Relaxed crystal structures

Zn2GeO4 (P4122), relaxed in r2SCAN+rVV10:
{"group": "P4_122", "cell": {"a": 5.921, "c": 8.227}, "sites": [["Zn", "4a", 0, 0.2425, 0], ["Zn", "4c", 0.2513, 0.2513, 0.375], ["Ge", "4b", 0.5, 0.2474, 0], ["O", "8d", 0.0322, 0.2709, 0.7466], ["O", "8d", 0.2705, 0.4814, 0.9809]]}

Zn2GeO4 (I-42d), no spin, relaxed in r2SCAN+rVV10:
{"group": "I-42d", "cell": {"a": 7.088, "c": 6.633}, "sites": [["Zn", "8d", 0.1501, 0.25, 0.125], ["Ge", "4b", 0, 0, 0.5], ["O", "16e", 0.2906, 0.4867, 0.1414]]}

BeGa2O4 (R-3), relaxed in r2SCAN+rVV10:
{"group": "R-3", "cell": {"a": 13.411, "c": 8.928}, "sites": [["Ga", "18f", 0.017, 0.2098, 0.0832], ["Ga", "18f", 0.0264, 0.2189, 0.4198], ["Be", "18f", 0.0186, 0.2114, 0.7505], ["O", "18f", 0.004, 0.3254, 0.75], ["O", "18f", 0.0791, 0.2033, 0.9034], ["O", "18f", 0.0893, 0.2096, 0.5983], ["O", "18f", 0.103, 0.2184, 0.2494]]}

Li2TeO4 (P4122), relaxed in r2SCAN+rVV10:
{"group": "P4_122", "cell": {"a": 6.011, "c": 8.258}, "sites": [["Li", "4a", 0, 0.2069, 0], ["Li", "4c", 0.2464, 0.2464, 0.375], ["Te", "4b", 0.5, 0.2284, 0], ["O", "8d", 0.0287, 0.2674, 0.7451], ["O", "8d", 0.2742, 0.4802, 0.9851]]}

Li2TeO4 (Pbcn), relaxed in r2SCAN+rVV10:
{"group": "Pbcn", "cell": {"a": 4.94, "b": 11.502, "c": 4.998}, "sites": [["Li", "4c", 0, 0.3469, 0.25], ["Li", "4c", 0, 0.7716, 0.25], ["Te", "4c", 0, 0.0779, 0.25], ["O", "8d", 0.2125, 0.0521, 0.5748], ["O", "8d", 0.2176, 0.1872, 0.0827]]}

Li2TeO4 (C2/c), relaxed in r2SCAN+rVV10:
{"group": "C2/c", "cell": {"a": 5.846, "b": 11.405, "c": 5.143, "beta": 119.84}, "sites": [["Li", "4e", 0, 0.3253, 0.25], ["Li", "4e", 0, 0.7761, 0.25], ["Te", "4e", 0, 0.0734, 0.25], ["O", "8f", 0.1996, 0.0573, 0.6869], ["O", "8f", 0.2273, 0.1852, 0.2477]]}

Li2TeO4 (P21/c), no spin, relaxed in r2SCAN+rVV10:
{"group": "P2_1/c", "cell": {"a": 5.806, "b": 5.23, "c": 5.321, "beta": 116.83}, "sites": [["Li", "4e", 0.537, 0.2501, 0.5299], ["Te", "2a", 0, 0, 0], ["O", "4e", 0.9216, 0.1931, 0.2653], ["O", "4e", 0.3551, 0.0585, 0.1881]]}

Li2TeO4 (P21/c), relaxed in r2SCAN+rVV10:
{"group": "P2_1/c", "cell": {"a": 5.806, "b": 5.229, "c": 5.321, "beta": 116.82}, "sites": [["Li", "4e", 0.537, 0.2501, 0.5299], ["Te", "2a", 0, 0, 0], ["O", "4e", 0.9216, 0.1931, 0.2653], ["O", "4e", 0.3551, 0.0586, 0.1881]]}

Li2TeO4 (R-3c), relaxed in r2SCAN:
{"group": "R-3c", "cell": {"a": 11.258, "c": 12.562}, "sites": [["Li", "36f", 0.9328, 0.8151, 0.9197], ["Te", "18d", 0.5, 0, 0], ["O", "18e", 0.7057, 0, 0.25], ["O", "18e", 0.1971, 0, 0.25], ["O", "36f", 0.934, 0.8075, 0.0742]]}
